Relaxed structures: amorphous SiO2/HfO2 with an oxide layer of 75% Ga and 25% Ac

Each slab has the added oxide between SiO2 below and HfO2 above. Learned potentials melted, quenched and relaxed it. DFT then relaxed only its middle, for up to 12 steps.

A slab (Ac2Ga6Hf24O108Si24), relaxed in r2SCAN:
164
Lattice="10.5 0 0 0 10.5 0 0 0 29" pbc="T T F"
O 5.556 5.339 5.333
O 2.915 6.08 5.359
O 3.831 10.454 5.372
O 4.749 7.971 5.453
O 6.627 9.704 5.476
O 1.243 9.675 5.607
Si 4.431 6.442 5.838
O 7.293 3.114 5.885
O 9.223 9.119 5.875
Si 5.069 9.499 5.912
O 1.045 4.351 5.993
O 0.517 7.113 5.992
Si 2.395 0.167 6.17
O 1.891 1.73 6.225
Si 1.555 5.878 6.249
O 9.864 2.401 6.296
Si 6.113 4.17 6.331
Si 0.204 8.68 6.383
Si 7.862 9.688 6.553
Si 0.844 2.901 6.73
O 4.822 3.277 6.803
Si 8.362 2.306 6.862
O 8.015 0.734 7.041
O 4.457 6.346 7.452
O 5.171 9.845 7.511
O 6.718 4.893 7.67
O 2.683 10.059 7.657
O 1.917 5.953 7.83
O 7.599 8.615 7.768
O 0.293 8.938 7.99
O 8.348 3.036 8.333
O 0.941 3.118 8.343
Si 4.509 2.993 8.383
Si 3.371 5.82 8.515
Si 4.021 10.445 8.492
O 3.85 1.557 8.582
Si 7.117 3.914 8.914
O 3.652 4.265 8.932
O 5.871 2.982 9.26
Si 7.605 8.677 9.394
Si 0.196 8.759 9.602
O 3.257 6.642 9.905
O 4.01 9.76 9.903
Si 1.027 3.289 9.986
O 9.1 8.703 9.958
O 6.823 9.982 9.966
O 0.684 7.286 10.084
O 6.776 7.38 10.098
O 7.606 4.814 10.154
O 1.026 9.869 10.361
O 1.376 4.826 10.529
O 2.157 2.311 10.571
O 10.096 2.899 10.677
Si 1.808 6.365 10.739
Si 7.06 6.034 11.026
Ga 1.719 0.718 11.335
Si 7.029 0.321 11.373
O 8.531 0.872 11.402
O 5.987 1.533 11.55
Ac 4.541 8.37 11.538
O 5.621 5.624 11.724
Si 9.628 1.96 11.946
O 8.14 6.439 12.141
O 2.314 6.938 12.167
O 3.289 0.356 12.318
O 0.408 1.178 12.522
O 6.685 9.675 12.509
Ga 4.618 1.723 12.674
O 4.023 3.513 13.009
O 8.951 2.797 13.131
Si 5.142 4.79 13.137
Si 8.43 6.847 13.678
O 9.565 8.054 13.72
O 6.442 4.155 13.782
O 4.425 5.942 13.978
Ga 2.87 6.887 13.957
O 3.687 8.631 14.034
Ga 3.241 10.483 14.208
O 4.976 0.767 14.28
Ga 8.145 3.871 14.277
O 9.13 5.503 14.35
O 7.149 7.388 14.458
O 2.282 1.483 14.623
Hf 2.275 3.372 14.644
O 1.744 5.569 14.588
Ac 6.627 9.615 14.83
O 1.248 8.992 15
Si 10.176 8.471 15.159
Ga 0.168 5.498 15.581
O 0.491 3.6 15.673
O 9.262 9.658 15.861
O 3.69 3.543 15.951
O 8.258 3.468 16.048
O 10.259 7.201 16.13
Si 2.169 8.857 16.349
O 3.267 10.056 16.473
O 2.924 7.448 16.595
Hf 9.632 3.198 17.325
O 1.019 9.143 17.521
O 0.449 1.526 17.638
O 5.657 1.632 17.661
Hf 4.436 3.446 17.685
O 0.055 5.02 17.71
O 5.601 5.202 17.688
Hf 9.669 10.366 17.729
O 8.456 1.444 17.897
O 5.255 8.621 17.869
Hf 4.189 6.703 18.024
Hf 4.308 0.099 18.165
O 3.092 4.84 18.372
O 3.26 1.959 18.482
O 8.207 9.551 18.722
O 8.118 3.621 19.002
O 7.84 6.836 19.036
Hf 6.949 1.825 19.205
Hf 1.287 5.269 19.21
Hf 1.527 1.504 19.306
Hf 6.894 5.177 19.29
O 2.712 7.097 19.291
Hf 6.74 8.455 19.313
Hf 1.43 8.568 19.427
O 2.804 10.156 19.395
O 0.655 3.344 19.749
O 5.599 3.359 19.724
O 0.195 10.364 19.735
O 5.71 10.486 19.744
O 5.371 6.797 19.803
O 0.239 6.948 19.831
O 1.468 1.632 21.432
O 6.718 1.632 21.43
O 1.469 5.132 21.434
O 6.719 5.134 21.432
O 1.472 8.627 21.436
O 6.72 8.63 21.433
O 4.191 1.64 21.626
O 9.441 1.631 21.624
O 4.19 5.143 21.628
O 9.442 5.135 21.628
O 4.191 8.638 21.627
O 9.443 8.632 21.627
Hf 0.056 3.383 21.914
Hf 5.306 3.391 21.914
Hf 0.06 6.884 21.919
Hf 5.309 6.889 21.916
Hf 0.057 10.383 21.915
Hf 5.306 10.388 21.913
Hf 2.721 1.638 23.016
Hf 7.969 1.631 23.014
Hf 2.721 5.139 23.02
Hf 7.971 5.133 23.017
Hf 2.724 8.636 23.021
Hf 7.972 8.632 23.017
O 1.425 3.389 23.39
O 3.867 3.39 23.44
O 6.675 3.387 23.388
O 9.116 3.381 23.438
O 1.429 6.883 23.395
O 3.873 6.891 23.447
O 6.679 6.884 23.39
O 9.121 6.884 23.445
O 1.425 10.388 23.389
O 3.867 10.39 23.438
O 6.674 10.386 23.388
O 9.116 10.382 23.439

A slab (Ac2Ga6Hf24O108Si24), relaxed in r2SCAN:
164
Lattice="10.5 0 0 0 10.5 0 0 0 29" pbc="T T F"
O 7.792 6.409 5.404
O 9.318 0.576 5.518
O 5.131 6.697 5.513
O 0.735 9.336 5.542
O 4.4 3.028 5.595
O 6.5 4.325 5.557
O 9.634 3.344 5.688
O 7.236 1.981 5.843
O 1.735 3.892 5.78
O 2.828 7.731 5.801
O 10.344 5.91 5.896
Si 6.416 5.857 5.979
Si 8.843 1.992 6.178
Si 5.953 2.95 6.159
O 9.013 8.357 6.158
Si 0.259 4.372 6.299
Si 9.833 9.723 6.254
Si 9.035 6.769 6.36
Si 2.049 9.017 6.399
Si 3.193 3.701 6.508
O 2.794 10.474 6.507
Si 3.943 6.858 6.615
O 3.531 5.275 6.989
O 3.059 2.506 7.63
O 6.294 5.914 7.608
O 9.304 1.963 7.747
O 5.747 2.725 7.748
Si 2.815 0.906 7.859
O 0.318 4.396 7.926
O 8.743 6.346 7.933
O 4.352 7.884 7.851
O 1.593 8.544 7.882
O 9.842 10.011 7.854
Si 10.226 0.905 8.581
O 1.346 0.961 8.55
O 3.918 0.04 8.745
Si 7.461 5.685 8.71
O 7.516 4.09 9.027
Si 4.33 8.96 9.093
Si 6.326 3.037 9.195
O 2.485 4.197 9.341
Si 1.043 4.911 9.28
O 1.293 6.49 9.294
Si 1.601 8.06 9.431
O 6.994 1.749 9.846
O 5.809 8.881 9.776
O 5.105 3.732 9.975
O 7.088 6.499 10.012
O 3.075 8.442 10.021
O 9.539 0.907 10.08
Si 3.656 4.22 10.422
O 0.494 8.632 10.478
O 0.305 4.577 10.711
Si 6.859 7.962 10.674
O 8.398 8.527 10.834
Si 8.198 1.412 10.889
O 3.743 5.755 10.991
O 3.189 3.232 11.625
Si 9.822 8.268 11.56
O 7.373 0.395 11.893
O 8.621 2.614 11.862
O 10.015 6.703 12.081
O 6.219 7.666 12.077
Si 0.329 5.288 12.17
O 5.401 2.222 12.639
Si 3.417 5.975 12.562
O 1.814 5.697 12.773
Si 6.236 0.848 12.988
Si 4.066 3.078 12.985
O 10.003 9.017 12.991
O 4.403 4.763 13.237
O 5.234 10.139 13.248
O 3.661 7.361 13.302
O 10.252 4.451 13.426
Ga 5.208 8.333 13.39
Hf 8.771 3.106 13.761
O 7.419 4.496 13.775
O 3.207 2.492 14.162
O 7.183 1.359 14.253
O 10.06 1.409 14.346
Ga 5.984 5.298 14.43
Ga 9.907 10.124 14.463
O 6.187 7.146 14.612
Ac 0.2 7.207 15.137
O 0.994 9.508 15.398
O 8.707 8.985 15.511
Ac 1.726 1.606 15.634
O 5.091 4.51 15.73
Ga 6.936 8.417 15.675
O 5.432 9.422 15.8
O 8.465 3.08 15.931
Ga 7.155 1.754 16.018
O 10.04 5.71 17.004
O 7.372 0.36 17.222
O 3.191 0.122 17.338
O 6.161 2.501 17.342
O 10.376 0.27 17.477
O 3.185 2.776 17.509
O 0.263 3.104 17.538
O 6.948 5.173 17.545
O 3.1 5.273 17.55
O 3.173 8.072 17.478
O 6.99 8.12 17.528
O 10.4 8.176 17.509
Hf 4.948 4.192 17.602
Hf 8.773 4.264 17.581
Hf 4.814 9.307 17.649
Hf 1.546 9.43 17.852
Hf 8.738 9.498 17.897
Ga 1.771 4.093 18.174
O 5.161 0.305 19.007
Hf 3.401 1.49 19.044
Hf 6.823 1.502 19.026
Hf 10.381 1.609 19.038
Hf 6.859 6.643 19.009
Hf 3.273 6.705 19.015
Hf 10.293 6.754 19.021
O 5.056 5.641 19.118
O 8.564 2.887 19.186
O 1.604 0.378 19.282
O 1.41 5.6 19.276
O 8.68 5.597 19.283
O 8.635 0.364 19.388
O 5.057 8.107 19.381
O 5.072 2.845 19.515
O 1.57 8.158 19.482
O 8.629 8.155 19.474
O 1.665 2.847 19.592
O 3.337 1.738 21.148
O 6.838 1.738 21.15
O 10.34 1.737 21.148
O 3.34 6.989 21.14
O 6.841 6.989 21.142
O 10.34 6.988 21.14
O 3.337 4.263 21.335
O 6.838 4.265 21.338
O 10.34 4.264 21.338
O 3.345 9.517 21.337
O 6.843 9.518 21.334
O 10.339 9.515 21.338
Hf 1.588 3.146 21.63
Hf 5.087 3.149 21.628
Hf 8.588 3.149 21.629
Hf 1.592 8.401 21.621
Hf 5.093 8.401 21.621
Hf 8.59 8.4 21.624
Hf 3.342 0.484 22.731
Hf 6.841 0.484 22.732
Hf 10.34 0.484 22.732
Hf 3.339 5.737 22.724
Hf 6.84 5.737 22.726
Hf 10.341 5.736 22.726
O 1.587 1.777 23.106
O 5.085 1.781 23.104
O 8.592 1.779 23.104
O 5.087 4.591 23.15
O 1.588 7.029 23.093
O 5.09 7.032 23.095
O 8.592 7.03 23.098
O 1.59 4.587 23.155
O 8.589 4.589 23.153
O 1.593 9.835 23.151
O 5.095 9.837 23.153
O 8.588 9.836 23.156

A slab (Ac2Ga6Hf24O108Si24), relaxed in r2SCAN:
164
Lattice="10.5 0 0 0 10.5 0 0 0 29" pbc="T T F"
O 3.676 7.601 5.307
O 3.082 10.198 5.441
O 5.307 5.463 5.522
O 2.122 2.226 5.603
O 2.661 4.949 5.597
O 0.123 4.007 5.799
O 5.762 9.239 5.814
Si 3.829 6.07 5.904
O 0.396 0.261 6.032
O 7.292 7.121 6.047
Si 4.127 9.036 5.986
O 7.866 4.524 6.056
O 8.358 9.813 6.111
Si 1.979 0.696 6.179
O 8.884 2.026 6.157
Si 1.704 3.715 6.16
Si 6.698 5.622 6.403
Si 9.169 3.607 6.481
Si 7.172 8.71 6.479
Si 9.377 0.523 6.609
O 3.804 6.419 7.487
O 4.008 9.13 7.602
O 2.336 0.606 7.774
O 1.901 3.538 7.763
O 6.119 5.39 7.955
O 9.402 3.874 8.066
O 7.287 8.563 8.113
O 9.405 0.626 8.236
O 8.967 6.445 8.35
Si 3.455 10.267 8.598
Si 4.685 5.792 8.678
Si 9.754 5.168 8.971
O 0.86 5.498 9.023
Si 8.414 7.812 9.024
O 4.608 0.813 9.121
O 9.814 8.698 9.104
Si 1.99 4.29 9.166
O 3.562 4.745 9.344
Si 9.881 10.264 9.521
O 5.077 6.755 9.9
O 2.954 9.483 9.918
O 0.724 0.547 10.045
O 1.479 3.203 10.278
O 6.909 1.406 10.351
Si 5.334 1.156 10.549
O 9.204 4.973 10.486
O 7.743 7.677 10.474
Si 0.567 1.976 10.845
O 9.466 2.297 10.793
O 8.846 10.321 10.758
Si 8.265 1.25 11.24
O 4.842 2.534 11.321
Si 3.588 9.427 11.403
O 4.99 10.298 11.426
Si 4.753 6.691 11.477
O 6.91 4.277 11.676
O 3.676 7.849 11.815
Si 8.456 4.84 11.92
O 4.431 5.176 11.98
Si 7.549 7.616 12.07
Si 5.41 3.822 12.175
O 1.018 1.699 12.382
O 6.01 7.115 12.399
O 2.688 10.148 12.485
O 8.402 6.34 12.579
O 7.986 1.389 12.8
O 7.721 8.971 12.88
O 9.227 4.019 13.051
Si 1.561 0.458 13.282
O 0.376 9.895 13.583
O 5.358 3.576 13.764
Ga 8.756 2.571 13.977
O 2.309 1.011 14.611
Ga 7.838 8.963 14.673
O 1.6 7.836 14.83
O 9.477 7.984 14.825
Si 0.369 8.864 14.848
Ac 5.349 5.89 14.992
O 10.126 2.005 15.204
O 7.509 2.311 15.326
Ac 5.158 1.692 15.434
O 7.001 7.513 15.435
Ga 1.483 2.124 15.823
O 7.408 10.221 15.91
O 7.337 5.013 16.081
Ga 1.605 6.528 16.119
O 3.12 3.025 16.177
O 0.026 5.51 16.159
O 3.263 5.771 16.186
Hf 8.72 6.48 16.171
O 0.193 9.797 16.154
Ga 8.725 1.338 16.332
O 5.411 3.112 17.546
O 0.951 2.327 17.567
O 1.374 7.646 17.642
O 8.811 8.081 17.615
O 5.462 0.519 17.698
O 8.722 2.926 17.727
Hf 3.626 4.318 17.732
O 5.34 5.629 17.781
O 8.849 0.294 17.892
O 5.08 8.533 17.927
O 8.778 5.518 18.048
Hf 6.931 9.547 18.008
Hf 7.015 4.297 18.084
Hf 0.123 9.343 18.11
O 1.999 10.314 18.105
Hf 10.421 4.141 18.194
O 1.74 4.973 18.157
Ga 3.571 9.435 18.579
O 3.397 2.701 19.131
Hf 1.724 1.507 19.332
Hf 5.254 1.706 19.304
Hf 1.728 6.653 19.406
Hf 5.196 6.909 19.375
O 7.009 8.03 19.44
Hf 8.766 1.648 19.453
Hf 8.759 6.957 19.482
O 6.997 2.784 19.568
O 3.338 7.938 19.628
O 10.484 2.795 19.742
O 10.495 8.003 19.694
O 0.01 0.22 19.788
O 7.027 0.207 19.757
O 3.611 5.464 19.771
O 6.962 5.499 19.825
O 3.692 0.282 19.879
O 10.454 5.46 19.864
O 1.764 1.373 21.502
O 5.264 1.376 21.497
O 8.755 1.375 21.499
O 1.766 6.625 21.506
O 5.268 6.628 21.508
O 8.757 6.626 21.51
O 1.768 4.096 21.695
O 5.265 4.099 21.701
O 8.763 4.1 21.698
O 1.767 9.346 21.698
O 5.269 9.346 21.701
O 8.766 9.346 21.698
Hf 0.016 5.213 21.987
Hf 3.517 5.213 21.989
Hf 7.014 5.216 21.992
Hf 0.015 10.461 21.983
Hf 3.519 10.46 21.982
Hf 7.016 10.462 21.982
Hf 1.766 2.624 23.085
Hf 5.264 2.622 23.085
Hf 8.762 2.625 23.084
Hf 1.767 7.876 23.09
Hf 5.268 7.875 23.095
Hf 8.765 7.876 23.094
O 0.008 1.328 23.455
O 3.518 1.326 23.455
O 7.011 1.329 23.456
O 0.017 3.769 23.507
O 3.513 3.768 23.514
O 7.014 3.771 23.514
O 0.017 6.579 23.462
O 3.516 6.578 23.464
O 7.013 6.579 23.472
O 0.017 9.022 23.512
O 3.517 9.021 23.512
O 7.019 9.024 23.517

A slab (Ac2Ga6Hf24O108Si24), relaxed in r2SCAN:
164
Lattice="10.5 0 0 0 10.5 0 0 0 29" pbc="T T F"
O 2.317 4.683 5.254
O 4.77 3.497 5.447
O 10.159 4.002 5.416
O 4.715 6.122 5.524
O 7.372 3.883 5.806
Si 3.841 4.795 5.846
O 1.594 2.268 6.028
Si 1.159 3.825 6.042
O 6.919 7.622 6.058
O 6.469 1.469 6.279
Si 6.066 3.047 6.33
O 2.811 0.039 6.4
Si 8.874 3.632 6.368
O 8.157 9.908 6.401
Si 5.41 7.195 6.534
O 4.389 8.449 6.602
O 8.982 2.022 6.661
O 9.612 7.793 6.814
Si 8.081 8.376 6.942
Si 7.846 0.887 6.957
Si 2.26 1.358 7.176
Si 3.17 9.232 7.293
O 3.602 4.779 7.445
O 1.856 8.238 7.46
O 1.033 4.197 7.629
O 8.996 4.578 7.69
O 5.712 3.369 7.902
Si 0.318 7.854 7.935
O 3.384 2.216 7.989
O 5.585 6.609 8.049
O 1.217 0.791 8.279
Si 4.162 3.597 8.388
O 7.768 0.681 8.542
Si 10.361 4.846 8.543
O 7.567 8.204 8.501
O 0.245 6.421 8.709
O 3.718 9.927 8.669
O 10.392 9.069 8.912
Si 6.701 6.966 9.159
Si 0.494 10.485 9.446
O 7.449 5.57 9.474
Si 8.274 1.31 9.928
O 8.061 2.921 9.874
O 3.836 3.947 9.896
O 9.863 0.91 10.081
O 10.427 4.378 10.098
Si 3.424 9.889 10.284
Si 7.489 4.305 10.502
O 5.97 7.43 10.51
O 1.763 10.278 10.581
O 3.594 8.391 10.886
O 4.266 0.543 11.055
O 7.435 0.587 11.057
O 6.069 4.009 11.173
Si 4.495 4.209 11.342
Si 4.701 7.333 11.506
Si 10.031 4.842 11.639
O 8.412 4.803 11.7
O 4.179 5.779 11.703
O 10.498 6.301 12.118
O 4.012 2.975 12.306
Si 4.293 1.357 12.509
Ga 1.349 0.206 12.591
Ga 7.624 0.682 12.804
O 10.461 1.303 12.802
O 10.487 3.766 12.751
O 5.18 7.917 12.908
O 0.562 9.157 13.067
O 3.007 0.672 13.279
O 5.765 1.182 13.258
O 8.191 2.298 13.551
Si 9.839 2.55 13.625
O 8.366 9.843 13.729
Ga 10.085 6.524 13.876
Si 9.894 9.454 14.185
O 8.898 5.223 14.537
Si 5.186 7.818 14.53
Ga 6.464 2.034 14.942
O 9.581 7.994 14.869
O 0.872 5.754 14.969
O 6.389 6.841 15.018
O 3.679 7.427 14.988
O 0.03 0.062 15.179
O 10.21 2.768 15.22
O 6.058 3.878 15.162
O 5.44 9.247 15.222
Ga 7.247 5.258 15.311
O 4.59 1.719 15.635
Ac 3.168 10.142 15.988
O 7.613 1.332 16.167
Hf 2.309 6.599 16.161
O 2.945 4.658 16.297
Hf 10.133 4.651 16.257
Hf 4.477 3.418 16.544
O 1.509 8.375 16.62
Ac 7.451 8.788 16.652
Hf 10.166 1.137 16.873
O 8.204 5.032 16.943
O 1.484 0.671 17.541
O 0.621 5.999 17.509
O 9.604 9.752 17.489
O 0.389 3.349 17.695
O 5.968 6.63 17.948
O 5.884 3.08 17.985
O 6.389 10.401 18.031
Ga 7.128 1.626 18.067
O 3.102 6.529 18.135
Hf 0.129 8.136 18.107
O 3.31 2.979 18.16
O 8.919 1.813 18.423
O 8.772 7.404 18.415
O 3.661 9.678 18.382
Hf 2.15 4.673 18.502
Hf 7.665 5.794 18.816
Hf 2.082 0.073 19.427
Hf 4.689 6.543 19.486
O 8.73 4.453 19.631
Hf 5.191 10.211 19.584
Hf 4.664 2.996 19.741
Hf 10.052 3.084 19.66
O 1.069 8.781 19.701
O 3.651 4.784 19.874
O 3.748 1.178 19.991
O 6.231 1.528 19.999
O 0.908 4.587 20.007
O 6.085 5.047 20.005
O 0.808 1.459 20.063
O 5.603 8.317 20.062
O 2.43 3.139 21.669
O 7.681 3.136 21.672
O 2.425 6.646 21.667
O 7.677 6.635 21.671
O 2.432 10.137 21.665
O 7.683 10.13 21.673
O 5.157 3.137 21.866
O 10.404 3.139 21.861
O 5.152 6.637 21.863
O 10.401 6.639 21.861
O 5.157 10.137 21.866
O 10.406 10.138 21.86
Hf 1.021 8.389 22.149
Hf 1.022 1.388 22.15
Hf 6.272 1.386 22.159
Hf 1.018 4.891 22.151
Hf 6.269 4.889 22.157
Hf 6.27 8.387 22.156
Hf 3.685 3.136 23.253
Hf 8.937 3.136 23.254
Hf 3.682 6.638 23.251
Hf 8.935 6.637 23.253
Hf 3.685 10.136 23.25
Hf 8.94 10.134 23.252
O 2.393 1.389 23.622
O 7.646 1.389 23.628
O 2.39 4.892 23.622
O 7.643 4.889 23.627
O 2.392 8.393 23.623
O 7.643 8.386 23.629
O 4.833 1.386 23.679
O 10.086 1.386 23.674
O 4.83 4.888 23.679
O 10.084 4.888 23.676
O 4.833 8.385 23.679
O 10.085 8.387 23.676

A slab (Ac2Ga6Hf24O108Si24), relaxed in r2SCAN:
164
Lattice="10.5 0 0 0 10.5 0 0 0 29" pbc="T T F"
O 1.498 8.148 5.25
O 4.139 8.991 5.379
O 9.318 9.075 5.351
O 6.758 9.815 5.619
O 3.448 6.298 5.669
Si 2.994 7.885 5.853
Si 0.307 8.926 6.041
O 0.81 10.486 6.144
Si 5.265 9.789 6.305
Si 8.231 9.89 6.278
O 5.073 0.924 6.48
O 8.931 0.849 6.669
O 4.364 3.748 6.71
O 0.397 2.699 6.922
Si 3.603 5.219 6.93
Si 0.012 1.104 7.032
Si 4.455 2.186 7.317
O 2.082 4.79 7.361
O 2.952 1.601 7.515
O 2.825 8.132 7.46
O 10.45 8.149 7.459
O 5.263 8.869 7.683
O 8.076 9.159 7.711
Si 1.056 3.74 8.03
O 4.382 6.175 8.038
O 8.307 6.559 8.13
Si 4.171 7.804 8.319
Si 9.045 8.014 8.289
O 0.596 0.721 8.53
O 5.297 2.321 8.716
Si 2.056 1.378 8.848
O 6.665 4.502 8.831
O 10.365 4.466 8.837
O 1.79 2.946 9.253
Si 7.537 5.825 9.35
Si 6.155 3.23 9.694
O 3.701 7.997 9.86
O 9.13 8.252 9.896
O 2.869 0.649 9.991
O 6.751 7.129 9.996
O 7.181 9.951 10.213
O 7.191 2.162 10.315
Si 10.006 4.456 10.425
O 8.583 5.242 10.485
Si 7.648 8.421 10.599
O 5.213 3.784 10.885
O 9.826 2.938 10.974
Si 7.126 0.764 11.175
Si 2.933 8.223 11.278
O 1.438 8.941 11.289
O 0.648 5.101 11.387
O 0.469 0.77 11.986
Ac 3.696 1.286 12.022
O 2.552 6.797 11.978
O 5.869 0.63 12.141
O 8.439 0.928 12.133
Si 9.749 1.836 12.12
O 3.129 4.258 12.155
Si 4.772 4.569 12.244
O 7.584 8.308 12.168
O 3.897 9.111 12.205
Si 1.929 5.366 12.346
O 5.19 6.05 12.547
Si 0.717 9.728 12.485
O 9.944 9.022 13.21
O 5.341 3.509 13.379
Ac 5.767 8.205 13.481
O 9.876 2.595 13.569
O 1.772 10.006 13.703
O 1.536 5.232 13.927
Si 9.474 8.332 14.607
O 3.93 1.146 14.695
O 8.033 7.618 14.771
Si 5.62 4.004 14.917
O 6.803 5.094 15.023
O 0.03 7.207 15.025
Si 10.164 2.707 15.131
Hf 2.223 0.493 15.278
O 6.637 10.325 15.326
O 4.204 4.706 15.357
O 1.096 2.101 15.557
Hf 1.06 5.779 15.724
Ga 5.367 1.064 15.843
O 10.045 4.194 15.816
O 9.543 9.483 15.812
O 6.013 2.748 15.865
Ga 8.243 0.296 15.998
O 9.05 1.956 16.084
Ga 7.411 6.437 16.08
Ga 4.298 6.193 16.349
O 2.635 6.973 16.311
O 5.712 7.367 16.307
O 2.942 9.796 16.55
O 8.066 5.259 17.536
O 5.149 0.285 17.578
O 1.178 4.654 17.729
O 0.471 7.282 17.669
O 7.853 7.721 17.666
Hf 9.295 3.609 17.79
Hf 2.264 8.473 17.802
O 7.94 10.292 17.812
O 0.711 9.916 17.924
O 4.157 5.348 18.003
Hf 6.079 8.882 17.987
O 4.321 2.774 18.119
O 7.557 2.726 18.214
Hf 9.533 8.763 18.193
O 4.214 8.225 18.318
Ga 2.78 3.788 18.387
Ga 5.922 3.422 18.677
O 2.265 2.037 19.014
O 9.774 1.976 18.981
Hf 4.25 0.976 19.284
Hf 7.819 6.223 19.349
Hf 0.832 0.742 19.422
Hf 7.751 1.025 19.436
Hf 0.753 6.014 19.351
Hf 4.259 6.546 19.544
O 6.161 7.367 19.495
O 2.314 7.29 19.558
O 9.533 4.688 19.651
O 9.521 7.308 19.675
O 6.148 4.836 19.81
O 6.154 9.981 19.788
O 2.639 10.092 19.772
O 5.951 1.967 19.913
O 2.526 4.782 19.935
O 9.483 10.024 19.871
O 4.294 0.648 21.491
O 7.814 0.65 21.496
O 0.809 0.655 21.497
O 0.81 5.904 21.491
O 4.31 5.9 21.495
O 7.792 5.903 21.496
O 0.804 3.381 21.694
O 4.303 3.371 21.678
O 7.799 3.377 21.684
O 0.809 8.627 21.684
O 4.307 8.623 21.686
O 7.811 8.627 21.694
Hf 2.557 4.495 21.975
Hf 6.049 4.497 21.979
Hf 9.551 4.492 21.977
Hf 2.558 9.745 21.977
Hf 6.057 9.738 21.975
Hf 9.561 9.746 21.983
Hf 0.805 1.909 23.08
Hf 4.301 1.908 23.072
Hf 7.802 1.911 23.075
Hf 0.809 7.161 23.074
Hf 4.306 7.157 23.078
Hf 7.805 7.156 23.08
O 6.051 0.617 23.439
O 2.558 5.867 23.446
O 9.554 5.867 23.443
O 2.553 0.617 23.452
O 9.559 0.618 23.454
O 2.558 3.059 23.503
O 6.049 3.057 23.503
O 9.547 3.058 23.502
O 6.051 5.865 23.457
O 2.556 8.309 23.504
O 6.056 8.307 23.506
O 9.561 8.307 23.506

A slab (Ac2Ga6Hf24O108Si24), relaxed in r2SCAN:
164
Lattice="10.5 0 0 0 10.5 0 0 0 29" pbc="T T F"
O 9.98 6.447 5.201
O 8.835 9.25 5.222
O 1.002 4.284 5.548
O 8.344 1.584 5.629
Si 9.176 7.733 5.84
O 8.813 4.104 5.943
O 4.013 0.08 6.003
O 3.7 4.014 5.965
Si 10.143 5.045 6.042
O 7.734 7.048 6.032
O 5.351 8.254 5.996
O 2.123 1.965 6.068
Si 8.335 0.041 6.151
O 6.27 3.27 6.213
Si 2.203 3.553 6.373
O 1.362 9.98 6.427
Si 7.845 2.907 6.464
O 6.756 10.362 6.49
O 5.545 5.747 6.583
Si 5.262 9.753 6.619
Si 2.582 0.539 6.655
Si 6.294 7.138 6.713
Si 5.084 4.227 6.781
O 10.095 8.07 7.136
O 9.394 0.018 7.406
Si 0.196 9.522 7.492
O 10.331 5.324 7.644
O 1.98 3.914 7.961
O 7.871 2.614 8.079
O 4.989 9.603 8.206
O 2.798 0.661 8.255
O 6.611 7.559 8.26
O 4.756 4.007 8.351
Si 0.583 4.335 8.691
O 4.307 6.876 8.849
O 10.26 2.956 8.864
O 0.914 9.46 8.941
Si 5.307 8.174 8.999
Si 8.751 2.665 9.434
Si 4.688 5.332 9.386
Si 2.021 10.498 9.504
O 0.966 4.924 10.145
O 6.144 5.385 10.051
O 8.711 1.257 10.242
O 1.352 1.159 10.391
O 8.21 3.818 10.445
O 3.579 5.158 10.504
O 5.672 8.435 10.53
O 2.972 9.686 10.531
Si 2.208 4.758 11.21
Si 7.217 4.912 11.162
O 6.677 0.162 11.557
Si 8.282 0.465 11.589
O 2.546 3.209 11.609
O 8.066 6.213 11.597
O 9.063 9.536 11.724
Si 1.698 1.874 11.788
Si 5.915 9.276 11.865
Ga 8.564 7.839 12.196
Si 2.928 9.714 12.159
O 0.311 2.386 12.384
O 6.359 4.2 12.365
O 1.88 5.625 12.498
O 4.49 9.534 12.577
O 2.511 0.745 12.697
O 1.892 8.689 12.784
O 8.463 1.501 12.875
O 6.85 8.398 12.894
Si 9.548 2.626 13.331
O 9.062 4.196 13.293
O 9.925 7.001 13.337
Ga 1.427 7.062 13.432
O 4.903 2.222 13.607
Si 5.538 3.724 13.691
O 4.299 4.732 14.005
Si 9.42 5.582 14.127
O 10.064 2.307 14.838
O 0.3 5.21 14.88
Hf 3.992 1.172 14.982
O 6.576 3.689 14.965
O 2.539 7.171 15.001
O 8.151 6.079 15.06
O 4.25 9.634 15.146
Ga 3.654 5.647 15.398
Ac 6.576 8.351 15.374
O 2.313 2.073 15.71
O 8.768 9.422 15.757
Hf 0.796 3.543 15.944
Ga 2.946 8.734 15.996
O 5.47 1.272 16.24
O 5.242 6.213 16.218
O 1.512 9.864 16.29
Hf 7.33 4.707 16.437
O 2.293 4.974 16.567
Ga 10.334 9.114 16.559
O 9.152 3.996 16.695
Ac 8.538 1.382 16.762
O 0.423 2.481 17.663
O 0.363 7.665 17.678
O 3.37 7.864 17.659
O 6.394 8.117 17.744
O 6.858 2.908 17.764
O 3.668 10.464 17.806
Hf 1.867 0.957 17.929
O 3.44 2.408 18.056
Hf 1.977 6.364 18.114
Ga 5.266 6.621 18.147
O 10.185 10.324 18.08
O 7.119 0.222 18.326
Hf 5.306 1.302 18.256
O 6.681 5.406 18.304
O 3.844 5.525 18.777
O 1.433 4.825 19.228
Hf 0.107 8.848 19.429
Hf 3.567 9.12 19.422
Hf 6.854 9.085 19.414
Hf 10.353 3.53 19.458
Hf 3.29 3.714 19.487
Hf 7.245 3.872 19.513
O 1.786 10.145 19.51
O 8.96 4.886 19.567
O 8.714 8.253 19.837
O 5.15 10.323 19.805
O 1.685 2.366 19.945
O 8.704 2.352 19.881
O 5.245 2.772 19.88
O 1.78 7.596 19.885
O 5.171 7.696 19.892
O 3.463 3.622 21.568
O 6.967 3.626 21.57
O 10.464 3.623 21.564
O 3.478 8.876 21.575
O 6.973 8.877 21.58
O 10.469 8.873 21.577
O 3.469 1.1 21.765
O 6.969 1.103 21.771
O 10.469 1.099 21.759
O 3.469 6.352 21.763
O 6.969 6.353 21.77
O 10.469 6.352 21.763
Hf 1.718 2.217 22.049
Hf 5.218 2.218 22.056
Hf 8.72 2.218 22.053
Hf 1.72 7.468 22.058
Hf 5.22 7.469 22.062
Hf 8.72 7.471 22.063
Hf 3.465 4.882 23.149
Hf 10.467 4.881 23.148
Hf 6.967 4.883 23.154
Hf 3.47 10.134 23.157
Hf 6.97 10.135 23.161
Hf 10.471 10.136 23.155
O 1.716 3.592 23.518
O 5.216 3.592 23.523
O 8.718 3.594 23.522
O 1.722 8.843 23.527
O 5.221 8.845 23.532
O 8.721 8.845 23.535
O 1.717 0.785 23.581
O 5.217 0.785 23.585
O 8.724 0.786 23.582
O 1.718 6.032 23.578
O 5.215 6.032 23.585
O 8.72 6.033 23.583
